Relaxed surfaces of CrTi23O48 (Pmmm)

Miller indices refer to the conventional cell with roughly a = 13.0 Å, b = 6.5 Å, c = 8.9 Å. A slab's termination, or an adsorbate's site, needn't be the most stable one. Unless it was free, the lattice is the bulk crystal's, which may come from another functional.

A (100) slab with H added as an adsorbate (Cr2HO96Ti46), relaxed in r2SCAN+U with the first 42 atoms held:
145
Lattice="11.0137 0 0 -3.3609 10.4883 0 0 0 26.9613" pbc="T T F"
O 0 0 6.228
O 8.623 1.745 6.163
O 6.218 3.499 6.165
O 3.826 5.244 6.228
O 1.436 6.99 6.165
O -0.969 8.743 6.164
O 2.398 0.772 7.231
O 6.219 0.976 7.216
O 0.003 2.52 7.232
Ti 7.423 2.622 7.241
O 3.822 2.725 7.231
O 8.621 4.269 7.217
O 1.428 4.472 7.231
O 6.224 6.017 7.231
O -0.969 6.221 7.217
O 3.83 7.765 7.231
Ti 0.234 7.868 7.243
O 7.649 7.969 7.232
O 1.433 9.513 7.218
O 5.254 9.716 7.232
Ti 9.796 0.89 7.26
Ti 5.046 4.353 7.26
Ti 2.608 6.133 7.26
Ti -2.141 9.597 7.26
Ti 4.313 0.875 7.517
Ti 1.912 2.616 7.513
Ti -0.477 4.375 7.517
Ti 8.135 6.113 7.517
Ti 5.742 7.866 7.513
Ti 3.345 9.612 7.517
O 8.61 1.754 8.683
O 6.227 3.491 8.684
O 1.423 6.996 8.685
O -0.958 8.736 8.684
O 0 0 8.778
O 3.826 5.245 8.779
O 4.306 0.876 9.346
O 1.913 2.622 9.345
O -0.48 4.368 9.346
O 8.133 6.12 9.346
O 5.74 7.866 9.345
O 3.346 9.612 9.346
Ti 8.656 1.75 10.5
Ti 6.21 3.529 10.5
Ti 1.467 6.994 10.5
Ti -0.978 8.774 10.5
Cr 0 0 10.568
Cr 3.827 5.245 10.568
O 1.969 0.16 10.688
O 6.662 1.586 10.68
O -0.449 1.924 10.687
O 4.278 3.322 10.687
O 8.176 3.657 10.68
O 1.858 5.087 10.688
O 5.793 5.403 10.69
O -0.524 6.828 10.68
O 3.377 7.166 10.689
O 8.105 8.569 10.688
O 0.987 8.902 10.681
O 5.686 10.333 10.688
Ti 5.535 0.014 10.76
Ti 3.109 1.766 10.756
Ti 0.735 3.503 10.757
Ti -1.676 5.277 10.759
Ti 6.936 7.009 10.77
Ti 4.559 8.748 10.77
O 1.915 2.625 11.945
O 4.312 0.872 11.964
O -0.485 4.373 11.964
O 8.139 6.116 11.951
O 5.741 7.869 11.957
O 3.341 9.618 11.951
O 8.61 1.747 12.681
O 6.222 3.489 12.681
O 3.826 5.245 12.657
O 1.423 6.991 12.682
O -0.965 8.733 12.681
O 7.648 10.482 12.658
Ti 9.815 0.873 13.786
Ti 7.421 2.625 13.805
Ti 5.027 4.375 13.786
Ti 2.631 6.121 13.786
Ti 0.235 7.87 13.805
Ti -2.165 9.612 13.786
O 2.355 0.711 13.961
Ti 4.311 0.877 14.017
O 6.255 1.032 13.973
O -0.042 2.459 13.961
O 3.863 2.78 13.965
O 8.581 4.207 13.969
Ti -0.482 4.373 14.015
O 1.468 4.527 13.965
O 6.183 5.956 13.972
O -0.926 6.272 13.973
O 3.785 7.706 13.972
O 7.691 8.022 13.976
O 1.388 9.456 13.97
O 5.293 9.772 13.976
Ti 1.912 2.62 14.124
Ti 8.135 6.119 14.117
Ti 5.739 7.867 14.119
Ti 3.345 9.614 14.117
O -0.001 -0.001 15.21
O 8.614 1.742 15.223
O 6.221 3.499 15.223
O 3.825 5.242 15.21
O 1.434 6.993 15.223
O -0.97 8.737 15.223
O 4.299 0.878 15.954
O 1.908 2.615 15.97
O -0.477 4.362 15.953
O 8.139 6.111 15.974
O 5.737 7.863 15.974
O 3.336 9.616 15.974
Ti 0.005 0.007 16.996
Ti 8.611 1.739 17.006
Ti 6.225 3.501 17.007
Ti 3.82 5.236 16.996
Ti 1.434 6.996 17.007
Ti -0.972 8.731 17.007
O 1.922 0.116 17.339
Ti 3.207 1.673 17.312
O -0.475 1.866 17.336
O 4.297 3.375 17.345
Ti 0.614 3.565 17.309
O 1.902 5.122 17.341
O 6.696 1.632 17.356
O 8.139 3.607 17.358
Ti 9.297 5.267 17.436
O 5.737 5.354 17.36
O -0.49 6.876 17.356
Ti 6.924 6.999 17.444
O 3.348 7.097 17.361
O 8.128 8.631 17.358
Ti 4.552 8.73 17.445
O 0.952 8.852 17.358
O 5.739 10.375 17.359
Ti 2.179 10.46 17.435
O 4.3 0.879 18.488
O 1.907 2.614 18.532
O -0.475 4.363 18.487
O 8.129 6.12 18.517
O 5.738 7.864 18.519
O 3.348 9.609 18.516
H 1.987 2.727 19.48

A (100) slab with H added as an adsorbate (Cr2HO96Ti46, net moment 1 μB), relaxed in r2SCAN+U with the first 42 atoms held:
145
Lattice="11.0137 0 0 -3.3609 10.4883 0 0 0 26.9613" pbc="T T F"
O 4.312 0.872 6.164
O 1.915 2.62 6.164
O -0.481 4.369 6.164
O 8.138 6.116 6.164
O 5.741 7.864 6.164
O 3.345 9.613 6.163
O 1.909 0.101 7.218
O 6.709 1.647 7.216
Ti 3.119 1.745 7.235
O -0.484 1.846 7.218
O 4.312 3.397 7.216
Ti 0.721 3.494 7.235
O 8.131 3.594 7.214
O 1.921 5.143 7.215
Ti -1.676 5.239 7.238
O 5.735 5.344 7.216
O -0.478 6.891 7.215
Ti 6.945 6.989 7.235
O 3.342 7.09 7.217
O 8.139 8.642 7.214
Ti 4.547 8.739 7.234
O 0.944 8.839 7.214
O 5.747 10.387 7.215
Ti 2.15 10.482 7.238
Ti 0.003 0 7.515
Ti 8.621 1.746 7.503
Ti 6.221 3.492 7.503
Ti 3.833 5.249 7.515
Ti 1.431 6.986 7.503
Ti -0.963 8.741 7.502
O 4.306 0.877 8.689
O 1.912 2.623 8.689
O -0.481 4.37 8.69
O 8.131 6.12 8.689
O 5.74 7.868 8.689
O 3.345 9.613 8.689
O 8.622 1.745 9.34
O 6.218 3.499 9.34
O 1.435 6.989 9.34
O -0.97 8.744 9.34
O 0 0 9.356
O 3.826 5.244 9.356
Ti 4.306 0.876 10.509
Ti 1.913 2.625 10.507
Ti -0.483 4.372 10.509
Ti 8.132 6.12 10.509
Ti 5.737 7.867 10.507
Ti 3.343 9.615 10.509
O 2.357 0.714 10.667
O 6.261 1.033 10.662
O -0.041 2.464 10.668
O 3.862 2.78 10.669
O 8.58 4.211 10.662
O 1.469 4.527 10.668
O 6.182 5.963 10.666
O -0.929 6.278 10.663
O 3.789 7.709 10.667
O 7.693 8.026 10.669
O 1.391 9.457 10.661
O 5.294 9.776 10.667
Ti 9.812 0.877 10.772
Ti 7.405 2.633 10.756
Ti 5.015 4.377 10.791
Ti 2.633 6.115 10.791
Ti 0.243 7.859 10.756
Ti -2.163 9.615 10.772
O -0.001 0.001 11.946
O 8.612 1.752 11.928
O 6.223 3.496 11.923
O 1.428 6.994 11.923
O -0.961 8.738 11.928
O 3.825 5.245 11.955
O 4.314 0.877 12.66
O 1.911 2.615 12.657
O -0.476 4.378 12.659
O 8.124 6.107 12.659
O 5.737 7.871 12.657
O 3.334 9.609 12.659
Ti 5.505 -0.001 13.798
Ti 3.109 1.75 13.804
Ti 0.701 3.466 13.797
Ti 9.331 5.243 13.797
Ti 6.947 7.021 13.797
Ti 4.54 8.737 13.804
O 1.985 0.148 13.96
O 6.66 1.592 13.961
O -0.46 1.937 13.955
O 4.265 3.332 13.988
O 8.17 3.655 13.96
O 1.922 5.079 13.955
O 5.726 5.406 13.957
O -0.522 6.829 13.959
O 3.382 7.154 13.989
O 8.109 8.548 13.955
O 0.988 8.892 13.962
O 5.663 10.338 13.959
Cr 7.65 10.487 14.025
Ti 8.625 1.727 14.069
Ti -0.976 8.761 14.069
Ti 6.198 3.511 14.162
Cr 3.824 5.243 14.154
Ti 1.45 6.975 14.161
O 4.315 0.868 15.221
O 1.903 2.614 15.209
O -0.472 4.384 15.216
O 8.121 6.1 15.214
O 5.745 7.872 15.21
O 3.332 9.617 15.22
O 3.824 5.241 15.912
O 8.616 1.748 15.971
O 6.233 3.499 15.993
O 1.415 6.985 15.993
O -0.965 8.739 15.971
O 7.649 10.485 16.009
Ti 4.312 0.875 17.007
Ti 1.907 2.614 16.995
Ti -0.475 4.383 17.003
Ti 8.121 6.099 17.001
Ti 5.744 7.874 16.996
Ti 3.334 9.608 17.006
Ti 9.763 0.911 17.264
O -0.009 2.513 17.348
O 3.827 2.737 17.346
O 1.444 4.48 17.343
O 6.204 6.005 17.342
O 3.822 7.749 17.343
O 7.66 7.972 17.34
Ti -2.116 9.572 17.265
O 5.256 9.73 17.344
O 2.39 0.758 17.351
O 6.226 0.986 17.364
O 8.616 4.251 17.36
O -0.968 6.232 17.361
O 1.42 9.498 17.363
Ti 7.423 2.617 17.482
Ti 5.037 4.349 17.457
Ti 2.612 6.136 17.455
Ti 0.223 7.866 17.481
O 8.647 1.727 18.488
O 6.218 3.495 18.54
O 3.824 5.243 18.481
O 1.431 6.99 18.538
O -0.996 8.759 18.488
O 7.644 10.477 18.547
H 0.07 0.096 19.496

A (100) slab with H added as an adsorbate (Cr2HO96Ti46), relaxed in r2SCAN+U with the first 42 atoms held:
145
Lattice="11.0137 0 0 -3.3609 10.4883 0 0 0 26.9613" pbc="T T F"
O 0 0 6.228
O 8.623 1.745 6.163
O 6.218 3.499 6.165
O 3.826 5.244 6.228
O 1.436 6.99 6.165
O -0.969 8.743 6.164
O 2.398 0.772 7.231
O 6.219 0.976 7.216
O 0.003 2.52 7.232
Ti 7.423 2.622 7.241
O 3.822 2.725 7.231
O 8.621 4.269 7.217
O 1.428 4.472 7.231
O 6.224 6.017 7.231
O -0.969 6.221 7.217
O 3.83 7.765 7.231
Ti 0.234 7.868 7.243
O 7.649 7.969 7.232
O 1.433 9.513 7.218
O 5.254 9.716 7.232
Ti 9.796 0.89 7.26
Ti 5.046 4.353 7.26
Ti 2.608 6.133 7.26
Ti -2.141 9.597 7.26
Ti 4.313 0.875 7.517
Ti 1.912 2.616 7.513
Ti -0.477 4.375 7.517
Ti 8.135 6.113 7.517
Ti 5.742 7.866 7.513
Ti 3.345 9.612 7.517
O 8.61 1.754 8.683
O 6.227 3.491 8.684
O 1.423 6.996 8.685
O -0.958 8.736 8.684
O 0 0 8.778
O 3.826 5.245 8.779
O 4.306 0.876 9.346
O 1.913 2.622 9.345
O -0.48 4.368 9.346
O 8.133 6.12 9.346
O 5.74 7.866 9.345
O 3.346 9.612 9.346
Ti 8.639 1.731 10.496
Ti 6.193 3.503 10.496
Ti 1.453 6.976 10.497
Ti -0.994 8.748 10.496
Cr 0 0.001 10.563
Cr 3.827 5.245 10.563
O 1.967 0.157 10.691
O 6.666 1.59 10.686
O -0.452 1.921 10.691
O 4.278 3.325 10.692
O 8.176 3.657 10.683
O 1.86 5.088 10.695
O 5.793 5.401 10.691
O -0.522 6.834 10.688
O 3.375 7.165 10.69
O 8.105 8.568 10.694
O 0.988 8.9 10.686
O 5.687 10.332 10.692
Ti 3.102 1.744 10.77
Ti 0.724 3.492 10.766
Ti 9.328 5.238 10.77
Ti 6.924 6.991 10.766
Ti 4.547 8.74 10.77
Ti 2.141 10.482 10.775
O 4.31 0.87 11.957
O 1.912 2.621 11.957
O -0.486 4.37 11.956
O 8.136 6.114 11.956
O 5.739 7.865 11.957
O 3.34 9.615 11.957
O 0.004 0.007 12.664
O 8.618 1.755 12.685
O 6.228 3.499 12.685
O 3.831 5.251 12.665
O 1.437 7.003 12.69
O -0.957 8.75 12.691
Ti 9.824 0.889 13.783
Ti 7.424 2.628 13.796
Ti 5.036 4.383 13.783
Ti 2.638 6.116 13.781
Ti 0.243 7.881 13.792
Ti -2.167 9.625 13.781
O 2.353 0.716 13.993
O 6.265 1.04 13.98
O -0.04 2.467 13.986
O 3.869 2.788 13.971
O 8.58 4.213 13.986
O 1.474 4.542 13.968
O 6.187 5.958 13.987
O -0.919 6.288 13.958
O 3.79 7.704 13.993
O 7.702 8.034 13.968
O 1.392 9.455 13.99
O 5.301 9.78 13.971
Ti 4.315 0.885 14.119
Ti 1.923 2.631 14.12
Ti -0.475 4.384 14.095
Ti 8.147 6.13 14.095
Ti 5.744 7.879 14.121
Ti 3.351 9.622 14.119
O 8.616 1.742 15.233
O 6.217 3.493 15.233
O 3.825 5.236 15.225
O 7.645 10.485 15.225
O 1.418 6.991 15.251
O -0.962 8.729 15.252
O 4.312 0.882 15.972
O 1.926 2.662 15.972
O -0.481 4.419 15.962
O 8.181 6.136 15.963
O 5.773 7.891 15.972
O 3.349 9.62 15.973
Ti 10.999 0.022 17
Ti 8.617 1.728 17.005
Ti 6.203 3.488 17.005
Ti 3.852 5.237 17
Ti 1.561 7.047 17.007
Ti -0.953 8.882 17.008
O 1.918 0.164 17.329
O -0.479 1.878 17.34
O 5.762 5.361 17.339
O 3.398 7.12 17.33
Ti 5.523 0.02 17.448
O 6.701 1.637 17.369
Ti 3.129 1.788 17.447
O 4.312 3.395 17.374
Ti 0.727 3.529 17.444
O 8.127 3.591 17.369
Ti 9.251 5.129 17.385
O 1.927 5.179 17.386
Ti 6.967 7.011 17.444
O 8.169 8.66 17.386
Ti 4.576 8.767 17.447
O 0.952 8.851 17.372
O 5.743 10.386 17.373
O -0.471 6.901 17.631
O 4.301 0.876 18.507
O 1.914 2.646 18.508
O -0.494 4.39 18.494
O 8.158 6.114 18.494
O 5.763 7.874 18.508
O 3.349 9.607 18.507
H -0.521 6.824 18.595

A (100) slab with H added as an adsorbate (Cr2HO96Ti46, net moment 1 μB), relaxed in r2SCAN+U with the first 42 atoms held:
145
Lattice="11.0137 0 0 -3.3609 10.4883 0 0 0 26.9613" pbc="T T F"
O 4.312 0.872 6.164
O 1.915 2.62 6.164
O -0.481 4.369 6.164
O 8.138 6.116 6.164
O 5.741 7.864 6.164
O 3.345 9.613 6.163
O 1.909 0.101 7.218
O 6.709 1.647 7.216
Ti 3.119 1.745 7.235
O -0.484 1.846 7.218
O 4.312 3.397 7.216
Ti 0.721 3.494 7.235
O 8.131 3.594 7.214
O 1.921 5.143 7.215
Ti -1.676 5.239 7.238
O 5.735 5.344 7.216
O -0.478 6.891 7.215
Ti 6.945 6.989 7.235
O 3.342 7.09 7.217
O 8.139 8.642 7.214
Ti 4.547 8.739 7.234
O 0.944 8.839 7.214
O 5.747 10.387 7.215
Ti 2.15 10.482 7.238
Ti 0.003 0 7.515
Ti 8.621 1.746 7.503
Ti 6.221 3.492 7.503
Ti 3.833 5.249 7.515
Ti 1.431 6.986 7.503
Ti -0.963 8.741 7.502
O 4.306 0.877 8.689
O 1.912 2.623 8.689
O -0.481 4.37 8.69
O 8.131 6.12 8.689
O 5.74 7.868 8.689
O 3.345 9.613 8.689
O 8.622 1.745 9.34
O 6.218 3.499 9.34
O 1.435 6.989 9.34
O -0.97 8.744 9.34
O 0 0 9.356
O 3.826 5.244 9.356
Ti 4.309 0.876 10.509
Ti 1.913 2.622 10.506
Ti -0.481 4.372 10.509
Ti 8.132 6.116 10.509
Ti 5.74 7.868 10.506
Ti 3.343 9.613 10.509
O 2.358 0.716 10.667
O 6.26 1.032 10.662
O -0.039 2.466 10.668
O 3.863 2.781 10.668
O 8.581 4.212 10.664
O 1.47 4.529 10.668
O 6.182 5.962 10.668
O -0.928 6.278 10.664
O 3.788 7.708 10.668
O 7.691 8.024 10.669
O 1.391 9.456 10.663
O 5.294 9.773 10.665
Ti 9.808 0.879 10.775
Ti 7.416 2.625 10.767
Ti 5.022 4.371 10.789
Ti 2.638 6.112 10.78
Ti 0.231 7.867 10.759
Ti -2.161 9.614 10.775
O 11.012 0 11.946
O 8.613 1.75 11.921
O 6.223 3.495 11.929
O 1.43 6.993 11.932
O -0.961 8.737 11.918
O 3.825 5.244 11.951
O 4.319 0.882 12.661
O 1.91 2.613 12.66
O -0.471 4.381 12.662
O 8.122 6.105 12.661
O 5.742 7.879 12.66
O 3.338 9.612 12.662
Ti 5.511 0.006 13.795
Ti 3.098 1.735 13.805
Ti 0.695 3.455 13.799
Ti 9.327 5.237 13.795
Ti 6.957 7.035 13.797
Ti 4.556 8.758 13.808
O 1.932 5.083 13.945
Cr 0.001 0.002 13.995
O 1.988 0.149 13.959
O 6.66 1.595 13.972
O -0.457 1.938 13.954
O 4.267 3.33 13.994
O 8.172 3.659 13.965
O 5.713 5.41 13.95
O -0.516 6.828 13.96
O 3.381 7.162 13.986
O 8.11 8.551 13.955
O 0.995 8.893 13.958
O 5.667 10.34 13.966
Ti 6.186 3.508 14.146
Cr 3.828 5.247 14.144
Ti 1.465 6.979 14.082
Ti -0.967 8.75 14.145
Ti 8.627 1.736 14.156
O 4.312 0.862 15.222
O 1.907 2.619 15.217
O -0.47 4.378 15.218
O 8.121 6.105 15.215
O 5.744 7.869 15.215
O 3.338 9.624 15.226
O 3.819 5.25 15.916
O 0.008 0.003 15.975
O 8.618 1.758 15.999
O 6.232 3.511 15.99
O 1.416 6.994 15.974
O -0.957 8.731 15.992
Ti 4.306 0.866 17.004
Ti 1.919 2.628 17.003
Ti -0.48 4.369 17.004
Ti 8.137 6.124 17.001
Ti 5.739 7.863 17.001
Ti 3.353 9.627 17.009
O 3.835 2.735 17.347
O 1.449 4.49 17.34
O 6.215 6.008 17.349
O -0.953 6.242 17.344
O 3.821 7.75 17.344
O 7.662 7.981 17.335
Ti -2.276 9.697 17.267
O 2.394 0.76 17.359
Ti 9.808 0.885 17.445
O 6.224 0.989 17.366
O -0.001 2.521 17.366
Ti 5.059 4.34 17.445
O 8.621 4.265 17.371
Ti 2.654 6.113 17.433
Ti 0.307 7.809 17.357
O 1.423 9.494 17.37
O 5.26 9.727 17.363
Ti 7.436 2.618 17.469
O 8.622 1.749 18.535
O 6.223 3.496 18.533
O 3.835 5.243 18.48
O 1.431 6.999 18.502
O -3.347 10.484 18.495
O -0.981 8.727 18.555
H -0.796 9.021 19.449

A (100) slab with H added as an adsorbate (Cr2HO96Ti46, net moment 1 μB), relaxed in r2SCAN+U with the first 42 atoms held:
145
Lattice="11.0137 0 0 -3.3609 10.4883 0 0 0 26.9613" pbc="T T F"
O 4.312 0.872 6.164
O 1.915 2.62 6.164
O -0.481 4.369 6.164
O 8.138 6.116 6.164
O 5.741 7.864 6.164
O 3.345 9.613 6.163
O 1.909 0.101 7.218
O 6.709 1.647 7.216
Ti 3.119 1.745 7.235
O -0.484 1.846 7.218
O 4.312 3.397 7.216
Ti 0.721 3.494 7.235
O 8.131 3.594 7.214
O 1.921 5.143 7.215
Ti -1.676 5.239 7.238
O 5.735 5.344 7.216
O -0.478 6.891 7.215
Ti 6.945 6.989 7.235
O 3.342 7.09 7.217
O 8.139 8.642 7.214
Ti 4.547 8.739 7.234
O 0.944 8.839 7.214
O 5.747 10.387 7.215
Ti 2.15 10.482 7.238
Ti 0.003 0 7.515
Ti 8.621 1.746 7.503
Ti 6.221 3.492 7.503
Ti 3.833 5.249 7.515
Ti 1.431 6.986 7.503
Ti -0.963 8.741 7.502
O 4.306 0.877 8.689
O 1.912 2.623 8.689
O -0.481 4.37 8.69
O 8.131 6.12 8.689
O 5.74 7.868 8.689
O 3.345 9.613 8.689
O 8.622 1.745 9.34
O 6.218 3.499 9.34
O 1.435 6.989 9.34
O -0.97 8.744 9.34
O 0 0 9.356
O 3.826 5.244 9.356
Ti 4.309 0.876 10.509
Ti 1.912 2.621 10.506
Ti -0.481 4.371 10.508
Ti 8.131 6.115 10.508
Ti 5.739 7.867 10.506
Ti 3.342 9.612 10.508
O 2.358 0.716 10.667
O 6.26 1.032 10.662
O -0.039 2.466 10.669
O 3.863 2.781 10.668
O 8.581 4.212 10.663
O 1.47 4.529 10.667
O 6.182 5.962 10.668
O -0.928 6.278 10.664
O 3.788 7.708 10.668
O 7.691 8.024 10.669
O 1.391 9.456 10.663
O 5.294 9.774 10.667
Ti 9.807 0.879 10.776
Ti 7.416 2.624 10.765
Ti 5.022 4.37 10.789
Ti 2.637 6.111 10.78
Ti 0.231 7.866 10.758
Ti -2.162 9.612 10.776
O -0.001 0.001 11.947
O 8.613 1.752 11.921
O 6.223 3.496 11.929
O 1.43 6.993 11.933
O -0.96 8.737 11.919
O 3.825 5.245 11.951
O 4.319 0.882 12.661
O 1.911 2.614 12.659
O -0.472 4.382 12.661
O 8.122 6.105 12.661
O 5.741 7.877 12.659
O 3.338 9.612 12.661
Ti 5.511 0.006 13.795
Ti 3.102 1.74 13.804
Ti 0.695 3.455 13.797
Ti -1.677 5.249 13.795
Ti 6.954 7.03 13.796
Ti 4.564 8.768 13.806
O 1.932 5.084 13.946
Cr 0.001 0.001 13.998
O 1.988 0.149 13.96
O 6.66 1.597 13.972
O -0.457 1.938 13.954
O 4.266 3.331 13.993
O 8.171 3.658 13.968
O 5.714 5.411 13.95
O -0.519 6.828 13.959
O 3.38 7.161 13.986
O 8.111 8.55 13.956
O 0.995 8.893 13.959
O 5.668 10.34 13.961
Ti 6.19 3.51 14.147
Cr 3.825 5.247 14.143
Ti 1.472 6.985 14.078
Ti -0.971 8.754 14.145
Ti 8.627 1.746 14.155
O 4.313 0.862 15.221
O 1.906 2.618 15.215
O -0.47 4.378 15.216
O 8.121 6.106 15.214
O 5.744 7.871 15.214
O 3.342 9.625 15.224
O 3.819 5.25 15.914
O 0.004 0.003 15.976
O 8.618 1.754 15.998
O 6.231 3.511 15.989
O 1.416 6.995 15.973
O -0.957 8.732 15.994
Ti 4.305 0.863 17.003
Ti 1.919 2.627 17.002
Ti -0.48 4.367 17.002
Ti 8.138 6.122 16.999
Ti 5.738 7.861 17.001
Ti 3.354 9.627 17.008
O 3.835 2.734 17.346
O 1.45 4.488 17.336
O 6.215 6.007 17.347
O -0.952 6.238 17.344
O 3.822 7.749 17.341
O 7.662 7.98 17.337
Ti -2.273 9.694 17.266
O 2.394 0.759 17.355
Ti 9.812 0.882 17.443
O 6.225 0.988 17.366
O 0 2.519 17.368
Ti 5.061 4.337 17.445
O 8.621 4.263 17.366
Ti 2.654 6.112 17.434
Ti 0.309 7.808 17.353
O 1.426 9.493 17.363
O 5.261 9.725 17.368
Ti 7.439 2.615 17.47
O 8.624 1.748 18.534
O 6.225 3.495 18.533
O 3.835 5.242 18.479
O 1.43 6.998 18.502
O -0.976 8.728 18.548
O -3.344 10.481 18.494
H -0.848 8.94 19.475

A (100) slab with H added as an adsorbate (Cr2HO96Ti46, net moment 1 μB), relaxed in r2SCAN+U with the first 42 atoms held:
145
Lattice="11.0137 0 0 -3.3609 10.4883 0 0 0 26.9613" pbc="T T F"
O 4.312 0.872 6.164
O 1.915 2.62 6.164
O -0.481 4.369 6.164
O 8.138 6.116 6.164
O 5.741 7.864 6.164
O 3.345 9.613 6.163
O 1.909 0.101 7.218
O 6.709 1.647 7.216
Ti 3.119 1.745 7.235
O -0.484 1.846 7.218
O 4.312 3.397 7.216
Ti 0.721 3.494 7.235
O 8.131 3.594 7.214
O 1.921 5.143 7.215
Ti -1.676 5.239 7.238
O 5.735 5.344 7.216
O -0.478 6.891 7.215
Ti 6.945 6.989 7.235
O 3.342 7.09 7.217
O 8.139 8.642 7.214
Ti 4.547 8.739 7.234
O 0.944 8.839 7.214
O 5.747 10.387 7.215
Ti 2.15 10.482 7.238
Ti 0.003 0 7.515
Ti 8.621 1.746 7.503
Ti 6.221 3.492 7.503
Ti 3.833 5.249 7.515
Ti 1.431 6.986 7.503
Ti -0.963 8.741 7.502
O 4.306 0.877 8.689
O 1.912 2.623 8.689
O -0.481 4.37 8.69
O 8.131 6.12 8.689
O 5.74 7.868 8.689
O 3.345 9.613 8.689
O 8.622 1.745 9.34
O 6.218 3.499 9.34
O 1.435 6.989 9.34
O -0.97 8.744 9.34
O 0 0 9.356
O 3.826 5.244 9.356
Ti 4.308 0.874 10.509
Ti 1.914 2.623 10.507
Ti -0.482 4.37 10.509
Ti 8.133 6.118 10.509
Ti 5.738 7.865 10.506
Ti 3.344 9.614 10.509
O 2.357 0.714 10.666
O 6.261 1.033 10.661
O -0.041 2.464 10.668
O 3.862 2.78 10.668
O 8.58 4.211 10.662
O 1.469 4.527 10.668
O 6.182 5.962 10.667
O -0.929 6.278 10.662
O 3.79 7.709 10.668
O 7.692 8.025 10.668
O 1.391 9.456 10.661
O 5.295 9.775 10.667
Ti 9.814 0.874 10.772
Ti 7.406 2.631 10.756
Ti 5.017 4.375 10.791
Ti 2.634 6.114 10.791
Ti 0.244 7.857 10.756
Ti -2.162 9.614 10.773
O 0 0 11.947
O 8.613 1.751 11.927
O 6.224 3.495 11.922
O 1.428 6.994 11.923
O -0.961 8.737 11.927
O 3.826 5.244 11.954
O 4.316 0.878 12.66
O 1.912 2.615 12.657
O -0.475 4.379 12.659
O 8.125 6.108 12.659
O 5.739 7.872 12.657
O 3.335 9.609 12.659
Ti 3.108 1.748 13.803
Ti 0.699 3.462 13.796
Ti 9.324 5.233 13.797
Ti 6.946 7.018 13.796
Ti 4.536 8.73 13.803
Ti 2.139 10.479 13.798
Cr -0.001 0 14.026
O 1.987 0.148 13.96
O 6.662 1.594 13.961
O -0.461 1.938 13.956
O 4.266 3.333 13.986
O 8.171 3.658 13.959
O 1.922 5.081 13.954
O 5.728 5.408 13.955
O -0.52 6.831 13.959
O 3.384 7.155 13.987
O 8.111 8.549 13.956
O 0.99 8.894 13.96
O 5.664 10.338 13.96
Ti 8.619 1.717 14.065
Ti -0.979 8.756 14.069
Ti 6.195 3.509 14.163
Cr 3.825 5.244 14.152
Ti 1.444 6.968 14.16
O 4.318 0.87 15.221
O 1.905 2.615 15.209
O -0.47 4.386 15.214
O 8.122 6.103 15.215
O 5.747 7.873 15.209
O 3.334 9.618 15.221
O 3.825 5.243 15.91
O 11.012 0.001 16.01
O 8.616 1.747 15.97
O 6.233 3.5 15.992
O 1.416 6.986 15.993
O -0.964 8.738 15.971
Ti 4.316 0.876 17.006
Ti 1.907 2.612 16.995
Ti -0.472 4.384 17.002
Ti 8.125 6.101 17.002
Ti 5.746 7.873 16.995
Ti 3.338 9.61 17.006
O 2.394 0.756 17.346
Ti 9.77 0.91 17.258
O -0.008 2.514 17.343
O 3.829 2.736 17.345
O 1.447 4.48 17.341
O 6.207 6.006 17.342
O 3.825 7.749 17.343
O 7.662 7.973 17.345
Ti -2.108 9.571 17.271
O 5.26 9.729 17.348
O 6.229 0.986 17.363
O 8.619 4.253 17.359
O -0.965 6.233 17.361
O 1.424 9.499 17.363
Ti 7.432 2.615 17.482
Ti 5.043 4.347 17.457
Ti 2.617 6.134 17.456
Ti 0.23 7.864 17.478
O 0.002 0 18.545
O 8.649 1.726 18.486
O 6.222 3.494 18.539
O 3.828 5.242 18.481
O 1.434 6.99 18.538
O -0.994 8.758 18.488
H 7.634 10.469 19.502
